Relaxed structures from a DFT study of these cases:
- 1-hexene adsorbed on amorphous SiO2 with 4.1 OH per nm²
- the reaction O-H* + BuCHCH2 → O-(BuCHCH2·H)* (BuCHCH2 = 1-hexene) on amorphous SiO2 with 4.1 OH per nm²

They can include metastable forms and reference structures, such as a clean host or a free molecule. Learned potentials proposed many of the starting structures, and made any amorphous part.

A slab (C6H24O60Si29), relaxed in r2SCAN+rVV10 with the first 34 atoms held:
119
Lattice="12.0481 0 0 -0.1842 12.0409 0 0 0 32.5" pbc="T T F"
H 6.495 8.504 6
H 1.397 2.37 6.221
H 5.891 4.253 6.189
H 11.44 11.547 6.236
O 0.269 11.59 6.618
O 0.771 2.226 6.933
O 8.161 3.645 7.092
H 10.634 4.226 7.212
Si 6.606 3.958 7.436
Si 6.571 8.685 7.449
Si 0.771 0.764 7.654
O 7.192 10.182 7.744
H 2.94 4.14 7.884
Si 9.444 3.98 8.027
O 5.941 2.668 8.148
O 7.549 7.546 8.092
O 5.076 8.57 8.086
O 2.237 0.405 8.21
O 6.488 5.182 8.481
O 9.145 0.083 8.704
O 11.695 0.874 8.784
O 9.067 5.368 8.81
O 3.884 10.753 8.875
O 9.703 2.679 8.951
Si 7.654 6.183 8.968
Si 7.948 10.878 9
Si 3.326 0.06 9.346
Si 10.2 1.178 9.301
Si 4.285 9.267 9.312
O 8.806 9.659 9.647
O 2.968 8.441 9.835
O 6.863 11.426 10.101
O 5.329 9.28 10.562
O 2.308 11.819 10.685
Si 3.027 4.291 9.321
O 3.04 5.887 9.449
O 4.472 1.161 9.659
Si 5.364 2.511 9.663
O 4.389 3.743 9.993
O 1.813 3.566 10.113
O 7.328 6.408 10.54
Si 2.855 7.015 10.556
O 6.539 2.617 10.784
O 10.365 1.107 10.902
O 1.397 6.771 11.224
Si 9.162 9.488 11.228
O 11.752 3.292 11.532
O 10.628 10.046 11.539
Si 1.322 3.298 11.635
O 4.122 7.034 11.582
O 9.055 3.207 11.717
O 9.011 7.963 11.691
Si 7.086 11.516 11.712
Si 10.463 2.396 11.886
Si 4.976 8.389 11.916
O 7.99 0.875 12.022
Si 7.633 2.45 11.964
Si 7.69 7.063 11.969
Si 1.982 0.267 12.132
O 8.105 10.341 12.11
O 1.947 1.9 12.193
O 0.295 11.803 12.362
O 6.409 7.938 12.507
O 1.763 4.563 12.58
Si 1.179 6.087 12.682
O 5.83 11.443 12.74
Si 11.386 10.61 12.845
O 4.033 9.248 12.905
O 8.046 6.03 13.156
O 11.713 6.031 13.266
O 2.701 11.564 13.254
O 10.692 1.903 13.401
O 0.168 9.348 13.413
O 7.155 2.817 13.466
O 1.915 7.169 13.662
O 10.36 11.295 13.925
Si 3.335 10.251 13.972
H 3.733 2.254 14.341
Si 1.091 8.406 14.36
Si 5.87 11.437 14.397
Si 10.292 0.778 14.478
H 2.264 3.142 14.738
Si 8.374 6.501 14.695
H 7.631 8.707 14.721
O 8.721 0.969 14.82
Si 7.41 1.963 14.843
O 8.387 8.107 14.81
H 7.959 10.789 14.814
H 5.248 4.245 14.908
Si 11.442 6.192 14.888
O 2.253 9.425 14.875
O 7.06 10.458 14.926
O 4.5 10.793 14.945
O 6.19 0.897 14.969
O 9.863 6.036 15.117
C 3.068 2.536 15.16
H 3.798 5.195 15.167
O 0.049 7.635 15.351
H 5.703 7.022 15.535
H 2.628 1.62 15.56
H 11.903 4.163 15.733
C 4.526 4.549 15.674
O 0.194 5.063 15.727
O 7.336 5.745 15.7
O 11.237 1.097 15.755
H 7.428 3.931 15.941
O 7.512 2.968 16.082
C 3.823 3.313 16.226
C 6.185 6.41 16.311
H 11.127 0.603 16.568
H 4.571 2.666 16.697
C 5.224 5.334 16.777
H 3.129 3.616 17.019
H 7.379 8.029 17.122
H 5.783 4.65 17.427
H 4.471 5.811 17.412
C 6.655 7.286 17.456
H 5.805 7.813 17.892
H 7.116 6.669 18.229
